Relaxed crystal structures

TiSI (Pmmn), relaxed in r2SCAN+rVV10:
{"group": "Pmmn", "origin": 2, "cell": {"a": 3.686, "b": 4.833, "c": 8.507}, "sites": [["Ti", "2a", 0.25, 0.25, 0.0891], ["S", "2b", 0.25, 0.75, 0.1006], ["I", "2b", 0.25, 0.75, 0.6602]]}

TiSeS (P3m1), relaxed in r2SCAN+rVV10:
{"group": "P3m1", "cell": {"a": 3.476, "c": 5.932}, "sites": [["Ti", "1a", 0, 0, 0], ["S", "1b", "1/3", "2/3", 0.2248], ["Se", "1c", "2/3", "1/3", 0.7321]]}

TaSeS (P63mc), relaxed in r2SCAN+rVV10:
{"group": "P6_3mc", "cell": {"a": 3.388, "c": 12.575}, "sites": [["Ta", "2a", 0, 0, 0.25], ["S", "2b", "1/3", "2/3", 0.37], ["Se", "2b", "1/3", "2/3", 0.114]]}

TaNbS (P4/nmm), relaxed in r2SCAN+rVV10:
{"group": "P4/nmm", "origin": 2, "cell": {"a": 3.324, "c": 9.17}, "sites": [["Ta", "2c", 0.25, 0.25, 0.0855], ["Nb", "2c", 0.25, 0.25, 0.7242], ["S", "2c", 0.25, 0.25, 0.3757]]}

TaWS (P4/nmm), relaxed in r2SCAN+rVV10:
{"group": "P4/nmm", "origin": 2, "cell": {"a": 3.259, "c": 9.303}, "sites": [["W", "2c", 0.25, 0.25, 0.0769], ["Ta", "2c", 0.25, 0.25, 0.7443], ["S", "2c", 0.25, 0.25, 0.3637]]}

TaWS (P4/nmm), relaxed in r2SCAN+rVV10:
{"group": "P4/nmm", "origin": 2, "cell": {"a": 3.212, "c": 9.926}, "sites": [["Ta", "2c", 0.25, 0.25, 0.0827], ["W", "2c", 0.25, 0.25, 0.7518], ["S", "2c", 0.25, 0.25, 0.3568]]}

TaBS (P-3m1), relaxed in r2SCAN+rVV10:
{"group": "P-3m1", "cell": {"a": 3.198, "c": 9.5}, "sites": [["Ta", "2c", 0, 0, 0.1651], ["B", "2d", "1/3", "2/3", -0.0012], ["S", "2d", "1/3", "2/3", 0.3361]]}

WBS (P-3m1), relaxed in r2SCAN+rVV10:
{"group": "P-3m1", "cell": {"a": 3.109, "c": 9.559}, "sites": [["W", "2c", 0, 0, 0.1649], ["B", "2d", "1/3", "2/3", 0.0112], ["S", "2d", "1/3", "2/3", 0.3333]]}

HfSiS (P4/nmm), relaxed in r2SCAN+rVV10:
{"group": "P4/nmm", "origin": 2, "cell": {"a": 3.517, "c": 8.001}, "sites": [["Si", "2a", 0.75, 0.25, 0], ["Hf", "2c", 0.25, 0.25, 0.2681], ["S", "2c", 0.25, 0.25, 0.6207]]}

TaBS (P-3m1), relaxed in HSE06+D3:
{"group": "P-3m1", "cell": {"a": 3.159, "c": 9.154}, "sites": [["Ta", "2c", 0, 0, 0.1708], ["B", "2d", "1/3", "2/3", -0.0009], ["S", "2d", "1/3", "2/3", 0.3472]]}

TaBS (R3m), relaxed in r2SCAN+rVV10:
{"group": "R3m", "cell": {"a": 3.187, "c": 28.443}, "sites": [["Ta", "3a", 0, 0, 0.055], ["Ta", "3a", 0, 0, 0.9436], ["B", "3a", 0, 0, 0.3327], ["B", "3a", 0, 0, 0.666], ["S", "3a", 0, 0, 0.4454], ["S", "3a", 0, 0, 0.2199]]}

TaBS (P63/mmc), relaxed in r2SCAN+rVV10:
{"group": "P6_3/mmc", "cell": {"a": 3.186, "c": 19.014}, "sites": [["Ta", "4f", "1/3", "2/3", 0.1667], ["B", "2b", 0, 0, 0.25], ["B", "2d", "1/3", "2/3", 0.75], ["S", "4f", "1/3", "2/3", 0.5812]]}
